Relaxed structures: Re(0001) on YVO4(100) (zircon structure)

The metal film is strained to fit the substrate, and the learned potential PET-MAD placed it. DFT then relaxed the substrate's upper half and the film's two nearest planes, with the rest of the film rigid.

The substrate's slab alone (48 O, 12 V and 12 Y atoms), relaxed in r2SCAN+rVV10:
72
Lattice="0 7.1046 0 -12.5436 0 0 0 0 29.4028" pbc="T T F"
O -8.239 0.005 5.5
O -1.967 0.005 5.5
O -9.009 3.553 5.5
O -2.737 3.553 5.5
O -10.537 1.301 6.636
O -4.265 1.301 6.636
O -6.709 2.253 6.631
O -0.437 2.253 6.631
O -6.71 4.854 6.63
O -0.438 4.854 6.63
O -10.536 5.805 6.63
O -4.264 5.805 6.63
V -9.393 0.001 6.69
V -3.121 0.001 6.69
V -7.854 3.554 6.689
V -1.582 3.554 6.689
Y -6.311 0.001 6.82
Y -0.039 0.001 6.82
Y -10.937 3.552 6.821
Y -4.665 3.552 6.821
O -8.91 3.553 8.068
O -2.638 3.553 8.068
O -8.335 7.101 8.069
O -2.063 7.101 8.069
O -11.447 3.552 9.008
O -5.176 3.552 9.008
O -12.072 7.104 9.008
O -5.8 7.104 9.008
V -10.976 0 10.317
Y -7.84 0 10.317
V -4.704 0 10.317
Y -1.568 0 10.317
O -9.886 1.311 10.317
O -3.614 1.311 10.317
O -7.362 2.241 10.317
O -1.09 2.241 10.317
Y -9.408 3.552 10.317
V -6.272 3.552 10.317
Y -3.136 3.552 10.317
V 0 3.552 10.317
O -7.362 4.863 10.317
O -1.09 4.863 10.317
O -9.886 5.794 10.317
O -3.614 5.794 10.317
O -12.075 0 11.624
O -5.803 0 11.624
O -11.446 3.552 11.625
O -5.174 3.552 11.625
O -8.909 3.554 12.564
O -2.637 3.554 12.564
O -8.339 7.101 12.563
O -2.067 7.101 12.563
Y -10.939 3.552 13.813
Y -4.667 3.552 13.813
Y -6.313 7.104 13.813
Y -0.041 7.104 13.813
V -9.395 -0.001 13.942
V -3.123 -0.001 13.942
V -7.856 3.553 13.945
V -1.584 3.553 13.945
O -10.539 1.3 13.994
O -4.267 1.3 13.994
O -6.712 2.252 14.004
O -0.441 2.252 14.004
O -6.714 4.854 14.004
O -0.442 4.854 14.004
O -10.539 5.805 14
O -4.267 5.805 14
O -8.241 0.002 15.132
O -1.969 0.002 15.132
O -9.015 3.551 15.131
O -2.743 3.551 15.131

The strained film alone (56 Re atoms), relaxed in r2SCAN+rVV10:
56
Lattice="0 7.1046 0 -12.5436 0 0 0 0 29.4028" pbc="T T F"
Re -8.575 0.269 17.411
Re -11.263 0.777 17.411
Re -1.407 1.284 17.411
Re -4.095 1.792 17.411
Re -6.783 2.299 17.411
Re -9.471 2.807 17.411
Re -12.159 3.314 17.411
Re -2.303 3.822 17.411
Re -4.991 4.329 17.411
Re -7.679 4.836 17.411
Re -10.367 5.344 17.411
Re -0.511 5.851 17.411
Re -3.199 6.359 17.411
Re -5.887 6.866 17.411
Re -4.399 0.263 19.525
Re -7.087 0.77 19.525
Re -9.775 1.278 19.525
Re -12.463 1.785 19.525
Re -2.607 2.292 19.525
Re -5.295 2.8 19.525
Re -7.983 3.307 19.525
Re -10.671 3.815 19.525
Re -0.815 4.322 19.525
Re -3.503 4.83 19.525
Re -6.191 5.337 19.525
Re -8.879 5.845 19.525
Re -11.567 6.352 19.525
Re -1.711 6.86 19.525
Re -8.57 0.291 21.84
Re -11.258 0.799 21.84
Re -1.402 1.306 21.84
Re -4.09 1.814 21.84
Re -6.778 2.321 21.84
Re -9.466 2.829 21.84
Re -12.154 3.336 21.84
Re -2.298 3.844 21.84
Re -4.986 4.351 21.84
Re -7.674 4.858 21.84
Re -10.362 5.366 21.84
Re -0.506 5.873 21.84
Re -3.194 6.381 21.84
Re -5.882 6.888 21.84
Re -4.388 0.291 24.065
Re -7.076 0.798 24.065
Re -9.764 1.306 24.065
Re -12.452 1.813 24.065
Re -2.596 2.321 24.065
Re -5.284 2.828 24.065
Re -7.972 3.336 24.065
Re -10.66 3.843 24.065
Re -0.805 4.351 24.065
Re -3.493 4.858 24.065
Re -6.18 5.366 24.065
Re -8.868 5.873 24.065
Re -11.556 6.381 24.065
Re -1.701 6.888 24.065
